Relaxed structures: P-6m2 GaSe(0001) on P63/mmc MoS2(0001)

3 cells of GaSe(0001) on 4 of MoS2(0001), with [1-100] along [11-20]; the film is strained by −2.5% and −2.5% in the plane and +1.7% along its normal. The learned potential PET-MAD placed the film on the substrate, for up to three pairs of terminations. DFT then relaxed up to 6 Å on each side of the interface, with the rest of the substrate held and the rest of the film rigid, and the same atoms of each slab alone.

The interface (24 Ga, 16 Mo, 32 S and 24 Se atoms), relaxed in r2SCAN+rVV10:
96
Lattice="6.3495 0 0 -3.1748 5.4989 0 0 0 69.12" pbc="T T F"
S 1.586 0.918 7.432
S 4.761 0.918 7.432
S -0.001 3.667 7.432
S 3.174 3.667 7.432
Mo -0.002 1.833 8.987
Mo 3.173 1.833 8.987
Mo -1.59 4.583 8.987
Mo 1.585 4.583 8.987
S 1.585 0.918 10.543
S 4.76 0.918 10.543
S -0.002 3.668 10.543
S 3.173 3.668 10.543
S 0 1.833 13.593
S 3.175 1.833 13.593
S -1.587 4.582 13.593
S 1.587 4.582 13.593
Mo 1.587 0.916 15.148
Mo 4.762 0.916 15.148
Mo 0 3.666 15.148
Mo 3.175 3.666 15.148
S 0 1.833 16.704
S 3.175 1.833 16.704
S -1.587 4.582 16.704
S 1.587 4.582 16.704
S 1.587 0.916 19.794
S 4.762 0.916 19.794
S 0 3.666 19.794
S 3.175 3.666 19.794
Mo 0 1.833 21.349
Mo 3.175 1.833 21.349
Mo -1.587 4.582 21.349
Mo 1.587 4.582 21.349
S 1.587 0.916 22.905
S 4.762 0.916 22.905
S 0 3.666 22.905
S 3.175 3.666 22.905
S -0.001 1.831 25.948
S 3.174 1.839 25.948
S -1.582 4.584 25.948
S 1.588 4.584 25.949
Mo 1.589 0.918 27.501
Mo 4.758 0.918 27.503
Mo 0.004 3.664 27.503
Mo 3.178 3.673 27.503
S -0.004 1.825 29.053
S 3.172 1.844 29.053
S -1.576 4.584 29.054
S 1.589 4.584 29.063
Se 3.669 0.888 32.437
Se 0.494 2.731 32.438
Se 3.662 4.558 32.435
Ga 5.784 0.894 33.636
Ga 2.61 2.724 33.636
Ga -0.569 4.559 33.637
Ga 5.783 0.893 36.063
Ga 2.609 2.725 36.064
Ga -0.568 4.559 36.064
Se 3.666 0.893 37.261
Se 0.492 2.726 37.261
Se 3.666 4.559 37.261
Se 5.792 0.889 40.586
Se 2.617 2.722 40.586
Se -0.558 4.555 40.586
Ga 1.559 0.889 41.782
Ga 4.734 2.722 41.782
Ga 1.559 4.555 41.782
Ga 1.559 0.887 44.211
Ga 4.734 2.72 44.211
Ga 1.559 4.553 44.211
Se 5.792 0.887 45.409
Se 2.617 2.72 45.409
Se -0.557 4.553 45.409
Se 3.668 0.891 48.737
Se 0.493 2.724 48.737
Se 3.668 4.557 48.737
Ga 5.785 0.891 49.933
Ga 2.61 2.724 49.933
Ga -0.565 4.557 49.933
Ga 5.783 0.892 52.362
Ga 2.609 2.725 52.362
Ga -0.566 4.558 52.362
Se 3.666 0.893 53.562
Se 0.492 2.726 53.562
Se 3.666 4.559 53.562
Se 5.792 0.889 56.886
Se 2.617 2.722 56.886
Se -0.558 4.555 56.886
Ga 1.56 0.889 58.086
Ga 4.735 2.722 58.086
Ga 1.56 4.555 58.086
Ga 1.559 0.886 60.522
Ga 4.734 2.719 60.522
Ga 1.559 4.552 60.522
Se 5.793 0.887 61.723
Se 2.618 2.72 61.723
Se -0.557 4.553 61.723

The strained slab of P-6m2 GaSe(0001) alone (24 Ga and 24 Se atoms), relaxed in r2SCAN+rVV10:
48
Lattice="6.3495 0 0 -3.1748 5.4989 0 0 0 43.2" pbc="T T F"
Se 3.665 0.893 6.958
Se 0.492 2.724 6.954
Se 3.662 4.558 6.955
Ga 5.784 0.891 8.158
Ga 2.606 2.723 8.16
Ga -0.568 4.555 8.153
Ga 5.782 0.894 10.585
Ga 2.602 2.727 10.591
Ga -0.565 4.559 10.586
Se 3.666 0.894 11.784
Se 0.491 2.727 11.784
Se 3.666 4.559 11.784
Se 5.792 0.89 15.109
Se 2.617 2.723 15.109
Se -0.558 4.556 15.109
Ga 1.559 0.89 16.305
Ga 4.734 2.723 16.305
Ga 1.559 4.556 16.305
Ga 1.559 0.887 18.734
Ga 4.734 2.72 18.734
Ga 1.559 4.553 18.734
Se 5.792 0.888 19.932
Se 2.617 2.721 19.932
Se -0.558 4.554 19.932
Se 3.667 0.891 23.26
Se 0.493 2.724 23.26
Se 3.667 4.557 23.26
Ga 5.784 0.892 24.456
Ga 2.609 2.725 24.456
Ga -0.565 4.558 24.456
Ga 5.783 0.893 26.884
Ga 2.608 2.726 26.884
Ga -0.566 4.559 26.884
Se 3.666 0.894 28.084
Se 0.491 2.727 28.084
Se 3.666 4.559 28.084
Se 5.792 0.89 31.409
Se 2.617 2.723 31.409
Se -0.558 4.556 31.409
Ga 1.56 0.89 32.609
Ga 4.735 2.723 32.609
Ga 1.56 4.556 32.609
Ga 1.558 0.887 35.045
Ga 4.733 2.72 35.045
Ga 1.558 4.553 35.045
Se 5.792 0.888 36.246
Se 2.617 2.721 36.246
Se -0.557 4.554 36.246

The interface (24 Ga, 16 Mo, 32 S and 24 Se atoms), relaxed in r2SCAN+rVV10:
96
Lattice="6.3495 0 0 -3.1748 5.4989 0 0 0 69.12" pbc="T T F"
S 1.586 0.918 7.43
S 4.761 0.918 7.43
S -0.001 3.667 7.43
S 3.174 3.667 7.43
Mo -0.002 1.833 8.986
Mo 3.173 1.833 8.986
Mo -1.59 4.583 8.986
Mo 1.585 4.583 8.986
S 1.585 0.918 10.541
S 4.76 0.918 10.541
S -0.002 3.668 10.541
S 3.173 3.668 10.541
S 0 1.833 13.591
S 3.175 1.833 13.591
S -1.587 4.582 13.591
S 1.587 4.582 13.591
Mo 1.587 0.916 15.147
Mo 4.762 0.916 15.147
Mo 0 3.666 15.147
Mo 3.175 3.666 15.147
S 0 1.833 16.702
S 3.175 1.833 16.702
S -1.587 4.582 16.702
S 1.587 4.582 16.702
S 1.587 0.916 19.792
S 4.762 0.916 19.792
S 0 3.666 19.792
S 3.175 3.666 19.792
Mo 0 1.833 21.348
Mo 3.175 1.833 21.348
Mo -1.587 4.582 21.348
Mo 1.587 4.582 21.348
S 1.587 0.916 22.903
S 4.762 0.916 22.903
S 0 3.666 22.903
S 3.175 3.666 22.903
S 0.001 1.823 25.946
S 3.178 1.83 25.947
S -1.579 4.576 25.946
S 1.593 4.574 25.948
Mo 1.591 0.911 27.5
Mo 4.762 0.908 27.501
Mo 0.007 3.655 27.5
Mo 3.182 3.663 27.502
S -0.003 1.818 29.049
S 3.176 1.833 29.055
S -1.573 4.577 29.051
S 1.593 4.573 29.061
Se 3.787 0.648 32.43
Se 0.618 2.486 32.443
Se 3.78 4.311 32.438
Ga 5.901 0.649 33.631
Ga 2.731 2.478 33.638
Ga -0.448 4.318 33.632
Ga 5.904 0.65 36.059
Ga 2.73 2.481 36.063
Ga -0.446 4.316 36.06
Se 3.788 0.649 37.259
Se 0.613 2.482 37.259
Se 3.787 4.315 37.259
Se 1.663 0.653 40.587
Se 4.838 2.486 40.587
Se 1.663 4.319 40.587
Ga 3.78 0.653 41.783
Ga 0.605 2.486 41.783
Ga 3.78 4.319 41.783
Ga 3.779 0.654 44.212
Ga 0.604 2.487 44.212
Ga 3.779 4.32 44.212
Se 1.662 0.655 45.412
Se 4.837 2.488 45.412
Se 1.662 4.321 45.412
Se 3.787 0.652 48.736
Se 0.613 2.485 48.736
Se 3.787 4.317 48.736
Ga 5.904 0.651 49.932
Ga 2.729 2.484 49.932
Ga -0.445 4.317 49.932
Ga 5.904 0.649 52.361
Ga 2.73 2.482 52.361
Ga -0.445 4.315 52.361
Se 3.788 0.649 53.559
Se 0.613 2.482 53.559
Se 3.787 4.315 53.559
Se 1.663 0.653 56.887
Se 4.838 2.486 56.887
Se 1.663 4.319 56.887
Ga 3.781 0.652 58.085
Ga 0.606 2.485 58.085
Ga 3.781 4.318 58.085
Ga 3.779 0.65 60.52
Ga 0.604 2.482 60.52
Ga 3.779 4.316 60.52
Se 1.663 0.65 61.721
Se 4.838 2.483 61.721
Se 1.663 4.316 61.721

The strained slab of P-6m2 GaSe(0001) alone (24 Ga and 24 Se atoms), relaxed in r2SCAN+rVV10:
48
Lattice="6.3495 0 0 -3.1748 5.4989 0 0 0 43.2" pbc="T T F"
Se 3.789 0.646 6.95
Se 0.613 2.479 6.951
Se 3.788 4.312 6.951
Ga 5.904 0.645 8.151
Ga 2.729 2.478 8.151
Ga -0.446 4.311 8.151
Ga 5.905 0.648 10.587
Ga 2.73 2.481 10.587
Ga -0.445 4.314 10.587
Se 3.788 0.649 11.787
Se 0.613 2.482 11.787
Se 3.788 4.315 11.787
Se 1.663 0.653 15.115
Se 4.838 2.486 15.115
Se 1.663 4.319 15.115
Ga 3.78 0.653 16.311
Ga 0.605 2.486 16.311
Ga 3.78 4.319 16.311
Ga 3.779 0.654 18.74
Ga 0.604 2.487 18.74
Ga 3.779 4.32 18.74
Se 1.662 0.655 19.94
Se 4.837 2.488 19.94
Se 1.662 4.321 19.94
Se 3.788 0.651 23.265
Se 0.613 2.484 23.265
Se 3.788 4.317 23.265
Ga 5.905 0.651 24.46
Ga 2.73 2.484 24.46
Ga -0.445 4.317 24.46
Ga 5.905 0.649 26.89
Ga 2.73 2.482 26.89
Ga -0.445 4.315 26.89
Se 3.788 0.649 28.088
Se 0.613 2.482 28.088
Se 3.788 4.315 28.088
Se 1.663 0.653 31.416
Se 4.838 2.486 31.416
Se 1.663 4.319 31.416
Ga 3.781 0.652 32.614
Ga 0.606 2.485 32.614
Ga 3.781 4.318 32.614
Ga 3.779 0.649 35.049
Ga 0.605 2.482 35.049
Ga 3.779 4.315 35.049
Se 1.664 0.65 36.249
Se 4.838 2.483 36.249
Se 1.664 4.316 36.249
